Relaxed surfaces of BaSr2S3Sb6Sc6Zr6 (Immm)

Miller indices refer to the conventional cell with roughly a = 4.3 Å, b = 12.8 Å, c = 21.7 Å. A slab's termination, or an adsorbate's site, needn't be the most stable one. Unless it was free, the lattice is the bulk crystal's, which may come from another functional.

A (001) slab with BaS3Sr2 beyond the crystal's formula (Ba2S6Sb6Sc6Sr4Zr6), relaxed in r2SCAN:
30
Lattice="4.2366 0 0 0 12.8019 0 0 0 26.6412" pbc="T T F"
Ba 0 0 7.765
S 2.118 2.27 7.976
Sr 0 4.319 7.958
S 2.118 6.401 8.01
Sr 0 8.483 7.958
S 2.118 10.532 7.976
Sc 2.118 2.133 10.633
Sc 2.118 10.669 10.633
Sc 2.118 6.401 10.676
Sb 0 0 11.118
Sb 0 4.273 11.17
Sb 0 8.529 11.17
Zr 2.118 0 13.305
Zr 0 2.127 13.304
Zr 2.118 4.274 13.337
Zr 0 6.401 13.337
Zr 2.118 8.528 13.337
Zr 0 10.675 13.304
Sb 2.118 2.128 15.471
Sb 2.118 6.401 15.523
Sb 2.118 10.674 15.471
Sc 0 0 15.965
Sc 0 4.268 16.009
Sc 0 8.534 16.009
S 0 0 18.631
Sr 2.118 2.082 18.683
S 0 4.131 18.665
S 0 8.671 18.665
Sr 2.118 10.72 18.683
Ba 2.118 6.401 18.876

A (001) slab with S6Sr4 beyond the crystal's formula (Ba2S12Sb12Sc12Sr8Zr12), relaxed in r2SCAN:
58
Lattice="8.4732 0 0 0 12.8019 0 0 0 26.6412" pbc="T T F"
Ba 0.002 0 7.635
Sr 4.237 4.197 7.906
Sr 8.472 4.342 7.943
Sr 8.472 8.46 7.943
Sr 4.237 8.605 7.906
S 2.164 6.401 8.048
S 2.039 2.306 8.08
S 6.434 2.304 8.078
S 6.308 6.401 8.052
S 2.039 10.495 8.08
S 6.434 10.498 8.078
Sc 2.138 2.122 10.577
Sc 6.335 2.119 10.574
Sc 2.138 10.68 10.577
Sc 6.335 10.683 10.574
Sc 2.129 6.401 10.665
Sc 6.345 6.401 10.669
Sb 0.003 0 11.104
Sb 4.233 0 11.084
Sb 4.239 4.268 11.169
Sb 8.471 4.28 11.181
Sb 4.239 8.534 11.169
Sb 8.471 8.522 11.181
Zr 2.12 0 13.3
Zr 6.353 0 13.285
Zr 0.001 2.128 13.298
Zr 4.235 2.122 13.307
Zr 2.12 4.279 13.334
Zr 6.354 4.273 13.343
Zr 4.235 6.401 13.342
Zr 2.12 8.523 13.334
Zr 6.354 8.529 13.343
Zr 0.001 10.674 13.298
Zr 4.235 10.68 13.307
Zr 0.002 6.401 13.356
Sb 2.116 2.133 15.472
Sb 6.357 2.121 15.46
Sb 6.352 6.401 15.538
Sb 2.116 10.669 15.472
Sb 6.357 10.681 15.46
Sb 2.122 6.401 15.557
Sc 0.01 0 15.972
Sc 4.226 0 15.976
Sc 0.02 4.282 16.067
Sc 4.217 4.279 16.064
Sc 0.02 8.52 16.067
Sc 4.217 8.523 16.064
S 0.047 0 18.589
S 4.191 0 18.593
S 4.316 4.094 18.561
S 8.394 4.097 18.563
S 4.316 8.707 18.561
S 8.394 8.705 18.563
Sr 6.356 2.059 18.698
Sr 2.118 2.204 18.735
Sr 2.118 10.598 18.735
Sr 6.356 10.743 18.698
Ba 6.353 6.401 19.006

A (001) slab with Ba2S6Sr2 beyond the crystal's formula (Ba4S12Sb12Sc12Sr6Zr12), relaxed in r2SCAN:
58
Lattice="8.4732 0 0 0 12.8019 0 0 0 26.6412" pbc="T T F"
Ba 4.235 0.149 7.689
Ba 8.471 12.762 7.693
Sr 8.47 4.322 7.894
Sr 4.234 8.349 7.914
Sr 0 8.53 7.95
S 2.182 10.561 8.039
S 6.288 10.558 8.039
S 2.008 2.166 8.089
S 6.46 2.166 8.094
S 2.015 6.474 8.102
S 6.455 6.478 8.103
Sc 2.133 2.182 10.583
Sc 6.341 2.181 10.588
Sc 2.135 6.367 10.606
Sc 6.338 6.373 10.606
Sc 2.13 10.657 10.637
Sc 6.343 10.652 10.636
Sb 4.239 0.016 11.107
Sb 4.239 4.283 11.131
Sb 8.471 12.798 11.113
Sb 8.471 4.284 11.173
Sb 0.006 8.523 11.188
Sb 4.231 8.505 11.174
Zr 2.12 0.015 13.282
Zr 6.353 0.007 13.29
Zr 0.005 2.129 13.292
Zr 4.232 2.137 13.301
Zr 2.123 4.264 13.34
Zr 6.35 4.272 13.349
Zr 6.353 8.521 13.332
Zr 0.002 10.682 13.309
Zr 4.235 10.68 13.29
Zr 0.001 6.394 13.352
Zr 4.235 6.386 13.359
Zr 2.12 8.522 13.352
Sb 2.116 2.118 15.51
Sb 6.357 2.117 15.468
Sb 2.116 6.385 15.534
Sb 6.357 6.405 15.528
Sb 2.124 10.698 15.467
Sb 6.349 10.68 15.454
Sc 0.017 0.028 16.035
Sc 4.22 0.034 16.035
Sc 4.225 8.546 16.005
Sc 0.012 8.551 16.005
Sc 0.014 4.22 16.053
Sc 4.222 4.219 16.058
S 8.368 4.235 18.547
S 4.34 12.729 18.539
S 8.373 12.725 18.538
S 4.347 4.235 18.552
S 0.067 8.645 18.602
S 4.173 8.642 18.602
Sr 6.358 2.079 18.747
Sr 6.355 10.673 18.691
Sr 2.121 10.853 18.727
Ba 6.357 6.441 18.948
Ba 2.12 6.252 18.952
